Relaxed point defects in Fe2Al3Si (Fd-3m)

Each is one defect in a periodic cell, named by the atoms that it adds and removes. Nearby atoms may have rearranged, and its site needn't be the most stable one. Unless it was free, the lattice is the bulk crystal's, which may come from another functional.

One Fe vacancy (Al48Fe31Si16, net moment 2.8 μB), relaxed in r2SCAN:
95
Lattice="0 10.7268 0 -10.7268 0 0 0 0 10.7268" pbc="T T T"
Si 0 0 0
Si -5.37 5.357 0.045
Fe -8.42 0.354 0.354
Fe -10.373 2.307 0.354
Fe -3.063 5.743 0.38
Fe -4.984 7.664 0.38
Al -1.365 4.01 0.81
Al -6.717 9.362 0.81
Al -6.169 1.317 1.317
Al -1.884 1.338 1.338
Al -9.41 4.557 1.317
Al -0.815 6.687 1.337
Al -9.388 8.842 1.338
Al -4.04 9.912 1.337
Al -4.044 3.514 1.363
Al -7.213 6.683 1.363
Al -6.707 4.019 1.934
Al -1.342 9.385 1.865
Fe -10.373 0.354 2.307
Fe -4.958 5.769 2.33
Fe -3.054 7.673 2.307
Si -0.038 2.633 2.633
Si -8.094 10.689 2.633
Si -2.657 5.365 2.68
Si -5.362 8.07 2.68
Fe -0.335 4.933 3.049
Fe -5.793 10.392 3.049
Fe -2.334 3.061 3.061
Fe -7.665 8.393 3.061
Al -4.044 1.363 3.514
Al -9.364 6.683 3.514
Al -1.365 0.81 4.01
Al -6.707 1.934 4.019
Al -8.793 4.019 4.019
Al -4.543 4.035 4.035
Al -6.692 6.183 4.035
Al -1.32 7.212 4.015
Al -9.917 9.362 4.01
Al -3.515 9.407 4.015
Al -4.011 6.716 4.54
Al -9.41 1.317 4.557
Fe -0.335 3.049 4.933
Fe -7.678 10.392 4.933
Fe -2.268 4.985 4.985
Fe -5.741 8.459 4.985
Si -5.37 0.045 5.357
Si -2.657 2.68 5.365
Si -10.682 5.357 5.357
Si -8.047 8.07 5.365
Fe -3.063 0.38 5.743
Fe -10.346 7.664 5.743
Fe -4.958 2.33 5.769
Fe -8.396 5.769 5.769
Al -6.692 4.035 6.183
Al -1.343 9.384 6.193
Al -0.815 1.337 6.687
Al -7.213 1.363 6.683
Al -9.364 3.514 6.683
Al -4.011 4.54 6.716
Al -6.187 6.716 6.716
Al -1.848 6.704 6.704
Al -4.023 8.879 6.704
Al -9.39 9.912 6.687
Al -1.32 4.015 7.212
Al -6.711 9.407 7.212
Fe -4.984 0.38 7.664
Fe -3.054 2.307 7.673
Fe -10.346 5.743 7.664
Fe -8.42 7.673 7.673
Si -0.001 8.044 8.044
Si -2.682 10.726 8.044
Si -5.362 2.68 8.07
Si -8.047 5.365 8.07
Fe -7.665 3.061 8.393
Fe -2.307 8.42 8.42
Fe -0.38 10.346 8.42
Fe -5.741 4.985 8.459
Al -9.388 1.338 8.842
Al -4.023 6.704 8.879
Al -6.717 0.81 9.362
Al -1.342 1.865 9.385
Al -9.917 4.01 9.362
Al -3.515 4.015 9.407
Al -1.343 6.193 9.384
Al -6.711 7.212 9.407
Al -8.862 9.385 9.385
Al -4.534 9.384 9.384
Al -4.04 1.337 9.912
Al -9.39 6.687 9.912
Fe -0.38 8.42 10.346
Fe -2.306 10.346 10.346
Fe -5.793 3.049 10.392
Fe -7.678 4.933 10.392
Si -8.094 2.633 10.689
Si -2.682 8.044 10.726

One Al vacancy (Al47Fe32Si16, net moment 1.3 μB), relaxed in r2SCAN:
95
Lattice="0 10.7268 0 -10.7268 0 0 0 0 10.7268" pbc="T T T"
Si -5.361 5.409 0.009
Si -2.701 8.09 0.023
Si -7.977 2.626 0.056
Fe -8.43 0.365 0.42
Fe -10.324 2.303 0.378
Fe -3.06 5.764 0.385
Fe -4.999 7.719 0.445
Al -1.331 4.031 0.829
Al -6.667 9.461 0.813
Fe -6.015 1.369 1.312
Al -1.845 1.357 1.324
Al -9.379 8.866 1.348
Al -4.065 10.063 1.329
Al -4.034 3.42 1.364
Al -9.359 4.53 1.357
Al -7.234 6.69 1.355
Al -0.832 6.725 1.356
Al -6.661 3.93 1.888
Al -1.364 9.413 1.855
Fe -10.346 0.383 2.299
Fe -8.43 2.262 2.316
Fe -4.979 5.708 2.3
Fe -3.101 7.715 2.319
Si -7.911 0.006 2.676
Si -10.692 2.703 2.69
Si -2.676 5.395 2.688
Si -5.391 8.017 2.735
Fe -2.258 3.095 3.048
Fe -0.372 5.003 3.063
Fe -7.677 8.408 3.07
Al -4.065 1.353 3.346
Al -9.38 6.701 3.502
Al -6.667 1.869 3.948
Al -1.364 0.826 3.995
Al -8.851 4.009 4.027
Al -4.53 4.007 4.018
Al -6.7 6.15 4.034
Al -1.35 7.231 4.029
Al -9.894 9.393 4.016
Al -3.475 9.368 4.04
Al -9.379 1.333 4.542
Al -4.023 6.685 4.559
Fe -0.381 3.056 4.993
Fe -2.298 4.973 4.992
Fe -5.739 8.404 5.005
Fe -7.677 10.339 5.001
Si -2.701 2.659 5.318
Si -10.721 5.361 5.365
Si -8.037 8.025 5.383
Si -5.391 10.673 5.392
Fe -3.101 0.363 5.693
Fe -4.999 2.237 5.69
Fe -10.339 7.665 5.744
Fe -8.422 5.725 5.751
Al -6.698 4.001 6.176
Al -1.35 9.38 6.177
Al -7.234 1.327 6.718
Al -0.832 1.326 6.683
Al -9.378 3.5 6.711
Al -4.024 4.525 6.693
Al -6.174 6.693 6.715
Al -1.848 6.699 6.709
Al -4.023 8.849 6.723
Al -9.38 9.906 6.707
Al -1.339 4.013 7.217
Al -6.7 9.374 7.258
Fe -3.06 2.296 7.644
Fe -4.979 0.382 7.7
Fe -10.344 5.733 7.675
Fe -8.422 7.658 7.684
Si -5.361 2.672 8
Si -10.721 8.043 8.047
Si -2.676 10.72 8.014
Si -8.032 5.358 8.05
Fe -7.66 3.05 8.442
Fe -5.723 4.978 8.43
Fe -2.298 8.416 8.436
Fe -0.372 10.345 8.405
Al -9.359 1.325 8.879
Al -4.024 6.715 8.883
Al -1.331 1.852 9.378
Al -9.886 4.011 9.397
Al -3.486 4.023 9.385
Al -1.339 6.191 9.395
Al -6.698 7.232 9.407
Al -8.851 9.382 9.399
Al -4.53 9.39 9.401
Al -6.661 0.793 9.479
Al -9.378 6.697 9.909
Al -4.034 1.317 9.988
Fe -5.738 3.102 10.306
Fe -2.258 10.36 10.313
Fe -7.66 4.966 10.358
Fe -0.381 8.415 10.353
Si -10.692 10.718 10.705

One Si vacancy (Al48Fe32Si15), relaxed in r2SCAN:
95
Lattice="0 10.7268 0 -10.7268 0 0 0 0 10.7268" pbc="T T T"
Si -8.04 2.687 0
Si -5.363 5.363 0
Si -2.686 8.04 0
Fe -8.588 0.351 0.351
Fe -10.376 2.139 0.351
Fe -3.05 5.745 0.375
Fe -4.981 7.677 0.375
Al -1.332 4.024 0.812
Al -6.702 9.395 0.812
Al -6.172 1.349 1.349
Al -4.02 3.511 1.338
Al -9.377 4.554 1.349
Al -7.216 6.707 1.338
Al -0.812 6.703 1.332
Al -4.024 9.914 1.332
Al -1.924 1.364 1.364
Al -9.363 8.803 1.364
Al -6.712 4.015 1.852
Al -1.364 9.363 1.925
Fe -10.376 0.351 2.139
Fe -8.451 2.276 2.276
Fe -4.985 5.742 2.304
Fe -3.062 7.665 2.296
Si -8.04 0 2.687
Si 0 2.687 2.687
Si -2.678 5.363 2.678
Si -5.363 8.049 2.678
Fe -2.296 3.062 3.062
Fe -0.375 4.982 3.05
Fe -7.665 8.431 3.062
Fe -5.745 10.352 3.05
Al -4.02 1.338 3.511
Al -9.389 6.707 3.511
Al -1.332 0.812 4.024
Al -6.712 1.852 4.015
Al -8.875 4.015 4.015
Al -4.538 4.02 4.02
Al -6.707 6.189 4.02
Al -1.338 7.216 4.02
Al -9.914 9.395 4.024
Al -3.511 9.389 4.02
Al -4.02 6.707 4.538
Al -9.377 1.349 4.554
Fe -0.375 3.05 4.982
Fe -2.304 4.985 4.985
Fe -5.742 8.423 4.985
Fe -7.677 10.352 4.982
Si -5.363 0 5.363
Si -2.678 2.678 5.363
Si 0 5.363 5.363
Si -8.049 8.049 5.363
Fe -3.05 0.375 5.745
Fe -4.985 2.304 5.742
Fe -8.423 5.742 5.742
Fe -10.352 7.677 5.745
Al -6.707 4.02 6.189
Al -1.35 9.377 6.172
Al -7.216 1.338 6.707
Al -0.812 1.332 6.703
Al -9.389 3.511 6.707
Al -4.02 4.538 6.707
Al -6.189 6.707 6.707
Al -1.852 6.712 6.712
Al -4.015 8.875 6.712
Al -9.395 9.914 6.703
Al -1.338 4.02 7.216
Al -6.707 9.389 7.216
Fe -4.981 0.375 7.677
Fe -3.062 2.296 7.665
Fe -10.352 5.745 7.677
Fe -8.431 7.665 7.665
Si -2.686 0 8.04
Si -5.363 2.678 8.049
Si -8.049 5.363 8.049
Si 0 8.04 8.04
Fe -7.665 3.062 8.431
Fe -5.742 4.985 8.423
Fe -2.276 8.451 8.451
Fe -0.351 10.376 8.589
Al -9.363 1.364 8.803
Al -4.015 6.712 8.875
Al -6.702 0.812 9.395
Al -1.364 1.925 9.363
Al -9.914 4.024 9.395
Al -3.511 4.02 9.389
Al -1.35 6.172 9.377
Al -6.707 7.216 9.389
Al -8.802 9.363 9.363
Al -4.555 9.377 9.377
Al -4.024 1.332 9.914
Al -9.395 6.703 9.914
Fe -5.745 3.05 10.352
Fe -7.677 4.982 10.352
Fe -0.351 8.589 10.376
Fe -2.138 10.376 10.376
